Relaxed crystal structures

Cu2Ti2O5 (C2/m), relaxed in r2SCAN:
{"group": "C2/m", "cell": {"a": 5.217, "b": 2.982, "c": 12.927, "beta": 98.18}, "sites": [["Cu", "4i", 0.3802, 0, 0.0915], ["Ti", "4i", 0.2212, 0, 0.6752], ["O", "2a", 0, 0, 0], ["O", "4i", 0.1296, 0, 0.3957], ["O", "4i", 0.4128, 0, 0.242]]}

Cu2Ti2O5 (C2), relaxed in r2SCAN:
{"group": "C2", "cell": {"a": 5.17, "b": 14.904, "c": 6.001, "beta": 106.73}, "sites": [["Ti", "2a", 0, 0.192, 0], ["Ti", "2a", 0, 0.395, 0], ["Ti", "2a", 0, 0.5892, 0], ["Ti", "2a", 0, 0.8069, 0], ["Cu", "2b", 0, 0.5007, 0.5], ["Cu", "2b", 0, 0.9024, 0.5], ["Cu", "2b", 0, 0.0978, 0.5], ["Cu", "2b", 0, 0.6903, 0.5], ["O", "4c", 0.4451, -0.0041, 0.1903], ["O", "4c", 0.3877, 0.1946, 0.1796], ["O", "4c", 0.3832, 0.3873, 0.1877], ["O", "4c", 0.3775, 0.6097, 0.1848], ["O", "4c", 0.3809, 0.7983, 0.1645]]}

Cu2Ti2O5 (P-1), relaxed in r2SCAN:
{"group": "P-1", "cell": {"a": 6.435, "b": 3.797, "c": 8.791, "alpha": 90.37, "beta": 95.82, "gamma": 89.79}, "sites": [["Ti", "2i", 0.1977, 0.2468, 0.0692], ["Ti", "2i", 0.7483, 0.2704, 0.2011], ["O", "2i", 0.7291, 0.2993, 0.4214], ["O", "2i", 0.0719, 0.2416, 0.2514], ["O", "2i", 0.4623, 0.2479, 0.1484], ["O", "2i", 0.7643, 0.7551, 0.1607], ["O", "2i", 0.8495, 0.2541, 0.9858], ["Cu", "1g", 0, 0.5, 0.5], ["Cu", "1h", 0.5, 0.5, 0.5], ["Cu", "2i", 0.2016, 0.9931, 0.4119]]}

Cu2Ti2O5 (P-1), relaxed in r2SCAN:
{"group": "P-1", "cell": {"a": 6.517, "b": 3.767, "c": 35.214, "alpha": 93.21, "beta": 94.37, "gamma": 90.34}, "sites": [["Ti", "2i", 0.2059, 0.0336, 0.0653], ["Ti", "2i", 0.669, 0.0191, 0.0333], ["Ti", "2i", 0.5957, 0.5533, 0.1008], ["Ti", "2i", 0.1326, 0.5675, 0.1329], ["Ti", "2i", 0.0103, 0.6193, 0.2317], ["Ti", "2i", 0.473, 0.6072, 0.1993], ["Ti", "2i", 0.4087, 0.1417, 0.2667], ["Ti", "2i", 0.9509, 0.1512, 0.3001], ["O", "2i", 0.9507, 0.0244, 0.0447], ["O", "2i", 0.5485, 0.0464, 0.0875], ["O", "2i", 0.3466, 0.0087, 0.0195], ["O", "2i", 0.1511, 0.0622, 0.1207], ["O", "2i", 0.8509, 0.5627, 0.1215], ["O", "2i", 0.2526, 0.5406, 0.0786], ["O", "2i", 0.4547, 0.5787, 0.1464], ["O", "2i", 0.6504, 0.5248, 0.0455], ["O", "2i", 0.7547, 0.6113, 0.2116], ["O", "2i", 0.3567, 0.6338, 0.2532], ["O", "2i", 0.148, 0.5951, 0.1859], ["O", "2i", 0.9632, 0.6474, 0.2887], ["O", "2i", 0.6644, 0.1479, 0.2888], ["O", "2i", 0.0519, 0.1263, 0.245], ["O", "2i", 0.2618, 0.1708, 0.3103], ["O", "2i", 0.4544, 0.1118, 0.2107], ["O", "2i", 0.9451, 0.1669, 0.3565], ["O", "2i", 0.4659, 0.5957, 0.3824], ["O", "2i", 0.9811, 0.7546, 0.4525], ["O", "2i", 0.483, 0.2917, 0.4601], ["Cu", "2i", 0.3854, 0.8792, 0.344], ["Cu", "2i", 0.1966, 0.3895, 0.3787], ["Cu", "2i", 0.7073, 0.3763, 0.372], ["Cu", "2i", 0.9625, 0.9333, 0.4036], ["Cu", "2i", 0.4776, 0.9582, 0.4198], ["Cu", "2i", 0.2274, 0.5107, 0.4562], ["Cu", "2i", 0.7369, 0.5143, 0.4578], ["Cu", "1b", 0, 0, 0.5], ["Cu", "1f", 0.5, 0, 0.5]]}

Cu2Ti2O5 (C2/c), relaxed in r2SCAN:
{"group": "C2/c", "cell": {"a": 3.801, "b": 113.654, "c": 3.84, "beta": 90.01}, "sites": [["Ti", "4e", 0, 0.0103, 0.25], ["Ti", "4e", 0.5, 0.0312, 0.25], ["Ti", "4e", 0.5, 0.0518, 0.75], ["Ti", "4e", 0, 0.0727, 0.75], ["Ti", "4e", 0, 0.0933, 0.25], ["Ti", "4e", 0.5, 0.1142, 0.25], ["Ti", "4e", 0.5, 0.1347, 0.75], ["Ti", "4e", 0, 0.1561, 0.75], ["O", "4e", 0, 0.007, 0.75], ["O", "4e", 0.5, 0.0138, 0.25], ["O", "4e", 0, 0.0278, 0.25], ["O", "4e", 0.5, 0.0345, 0.75], ["O", "4e", 0.5, 0.0485, 0.25], ["O", "4e", 0, 0.0553, 0.75], ["O", "4e", 0.5, 0.0693, 0.75], ["O", "4e", 0, 0.076, 0.25], ["O", "4e", 0, 0.09, 0.75], ["O", "4e", 0.5, 0.0968, 0.25], ["O", "4e", 0, 0.1108, 0.25], ["O", "4e", 0.5, 0.1175, 0.75], ["O", "4e", 0.5, 0.1315, 0.25], ["O", "4e", 0, 0.1383, 0.75], ["O", "4e", 0.5, 0.1526, 0.75], ["O", "4e", 0, 0.1577, 0.25], ["O", "4e", 0, 0.1733, 0.75], ["O", "4e", 0.5, 0.195, 0.25], ["O", "4e", 0, 0.217, 0.75], ["O", "4e", 0.5, 0.239, 0.25], ["Cu", "4e", 0.5, 0.1651, 0.25], ["Cu", "8f", 0.2455, 0.1841, -0.0007], ["Cu", "8f", 0.2497, 0.206, 0.5005], ["Cu", "8f", 0.25, 0.228, 0], ["Cu", "4d", 0.25, 0.25, 0.5]]}

TiO2 (C2/m), no spin, relaxed in r2SCAN:
{"group": "C2/m", "cell": {"a": 12.188, "b": 3.733, "c": 6.561, "beta": 107.01}, "sites": [["Ti", "4i", 0.1945, 0, 0.2827], ["Ti", "4i", 0.1006, 0, 0.7097], ["O", "4i", 0.133, 0, 0.0037], ["O", "4i", 0.264, 0, 0.653], ["O", "4i", 0.0583, 0, 0.3705], ["O", "4i", 0.3615, 0, 0.2942]]}

Cu2Ti2O5 (P2), relaxed in r2SCAN:
{"group": "P2", "cell": {"a": 6.52, "b": 3.765, "c": 35.073, "beta": 89.28}, "sites": [["Ti", "2e", 0.1744, -0.001, 0.0652], ["Ti", "2e", 0.6528, -0.0009, 0.0333], ["Ti", "2e", 0.5469, 0.4991, 0.1008], ["Ti", "2e", 0.0685, 0.4988, 0.1327], ["Ti", "2e", 0.8983, 0.4985, 0.2315], ["Ti", "2e", 0.3764, 0.4999, 0.1993], ["Ti", "2e", 0.2784, 0, 0.2668], ["Ti", "2e", 0.8048, 0.9994, 0.2997], ["O", "2e", 0.9292, -0.001, 0.0446], ["O", "2e", 0.5062, -0.0009, 0.0875], ["O", "2e", 0.3372, -0.001, 0.0195], ["O", "2e", 0.0928, -0.001, 0.1205], ["O", "2e", 0.7922, 0.4991, 0.1215], ["O", "2e", 0.2147, 0.499, 0.0785], ["O", "2e", 0.3839, 0.4993, 0.1464], ["O", "2e", 0.6284, 0.4991, 0.0455], ["O", "2e", 0.6524, 0.499, 0.2114], ["O", "2e", 0.2336, 0.4995, 0.2531], ["O", "2e", 0.0583, 0.4987, 0.1858], ["O", "2e", 0.8231, 0.4971, 0.2883], ["O", "2e", 0.5241, 0.9965, 0.2885], ["O", "2e", 0.934, 0.9986, 0.2449], ["O", "2e", 0.1113, 0.0028, 0.3105], ["O", "2e", 0.3522, -0.0006, 0.2108], ["O", "2e", 0.7682, 0.9919, 0.3558], ["O", "2e", 0.2752, 0.3992, 0.3844], ["O", "2e", 0.7481, 0.4934, 0.4488], ["O", "2e", 0.2468, 0.0386, 0.464], ["Cu", "2e", 0.2164, 0.7001, 0.3453], ["Cu", "2e", 0.0097, 0.1927, 0.3788], ["Cu", "2e", 0.5204, 0.1879, 0.3716], ["Cu", "2e", 0.7603, 0.718, 0.4013], ["Cu", "2e", 0.2613, 0.7345, 0.4228], ["Cu", "2e", -0.0043, 0.2594, 0.4559], ["Cu", "2e", 0.4999, 0.2642, 0.4585], ["Cu", "2e", 0.2496, 0.7672, 0.5076]]}

Cu2Ti2O5 (C2/m), relaxed in r2SCAN:
{"group": "C2/m", "cell": {"a": 18.263, "b": 2.998, "c": 11.297, "beta": 121.85}, "sites": [["Ti", "4i", 0.1998, 0, 0.2253], ["Ti", "4i", 0.3369, 0, 0.0454], ["O", "4i", 0.1304, 0, 0.2968], ["O", "4i", 0.2447, 0, 0.086], ["O", "4i", 0.3682, 0, 0.9123], ["O", "4i", 0.7727, 0, 0.327], ["O", "4i", 0.9013, 0, 0.1558], ["Cu", "4i", 0.1818, 0, 0.4853], ["Cu", "4i", 0.0165, 0, 0.2272]]}

Cu2Ti2O5 (Cm), relaxed in r2SCAN:
{"group": "Cm", "cell": {"a": 5.186, "b": 14.98, "c": 6.05, "beta": 106.01}, "sites": [["Ti", "4b", 0, 0.1989, 0], ["Ti", "4b", -0.0176, 0.3994, -0.035], ["Cu", "2a", 0.0771, 0, 0.2083], ["Cu", "2a", 0.5375, 0, 0.4893], ["Cu", "4b", -0.0267, 0.1024, 0.4961], ["O", "2a", 0.4426, 0, 0.1723], ["O", "2a", 0.5562, 0, 0.7931], ["O", "4b", 0.3755, 0.1972, 0.1538], ["O", "4b", 0.6126, 0.1976, 0.8254], ["O", "4b", 0.3714, 0.3876, 0.1794], ["O", "4b", 0.6076, 0.3877, 0.805]]}

Cu2Ti2O5 (P-1), relaxed in r2SCAN:
{"group": "P-1", "cell": {"a": 3.813, "b": 57.268, "c": 3.809, "alpha": 90.5, "beta": 89.73, "gamma": 86.5}, "sites": [["Ti", "2i", 0.9812, 0.0207, 0.2528], ["Ti", "2i", 0.4432, 0.0621, 0.2582], ["Ti", "2i", 0.4056, 0.1035, 0.7638], ["Ti", "2i", 0.8677, 0.1449, 0.7693], ["Ti", "2i", 0.8297, 0.1863, 0.275], ["Ti", "2i", 0.2918, 0.2277, 0.2795], ["Ti", "2i", 0.2542, 0.2691, 0.7814], ["Ti", "2i", 0.722, 0.3113, 0.8183], ["O", "2i", 0.9874, 0.0139, 0.7519], ["O", "2i", 0.4749, 0.0275, 0.2537], ["O", "2i", 0.9495, 0.0553, 0.2573], ["O", "2i", 0.437, 0.0689, 0.7591], ["O", "2i", 0.4118, 0.0967, 0.2629], ["O", "2i", 0.8993, 0.1103, 0.7647], ["O", "2i", 0.3739, 0.1381, 0.7684], ["O", "2i", 0.8613, 0.1517, 0.2702], ["O", "2i", 0.836, 0.1795, 0.7739], ["O", "2i", 0.3235, 0.1931, 0.2758], ["O", "2i", 0.798, 0.2209, 0.2791], ["O", "2i", 0.2855, 0.2345, 0.781], ["O", "2i", 0.2603, 0.2623, 0.2851], ["O", "2i", 0.7472, 0.2766, 0.7896], ["O", "2i", 0.2177, 0.3035, 0.7941], ["O", "2i", 0.656, 0.3172, 0.2863], ["O", "2i", 0.8757, 0.3459, 0.7576], ["O", "2i", 0.356, 0.3903, 0.2389], ["O", "2i", 0.8117, 0.4342, 0.7401], ["O", "2i", 0.2704, 0.478, 0.2472], ["Cu", "2i", 0.2314, 0.3354, 0.41], ["Cu", "2i", 0.1061, 0.3685, 0.9966], ["Cu", "2i", 0.6223, 0.3691, 0.5105], ["Cu", "2i", 0.0838, 0.4123, 0.4882], ["Cu", "2i", 0.5851, 0.412, 0.9869], ["Cu", "2i", 0.0409, 0.4561, 0.9937], ["Cu", "2i", 0.5409, 0.4561, 0.4937], ["Cu", "1g", 0, 0.5, 0.5], ["Cu", "1e", 0.5, 0.5, 0]]}

Cu2Ti2O5 (C2/m), relaxed in r2SCAN:
{"group": "C2/m", "cell": {"a": 12.212, "b": 2.977, "c": 5.89, "beta": 98.99}, "sites": [["Cu", "4i", 0.3397, 0, 0.5835], ["Ti", "4i", 0.1336, 0, 0.9019], ["O", "2a", 0, 0, 0], ["O", "4i", 0.3051, 0, 0.8768], ["O", "4i", 0.3897, 0, 0.3068]]}
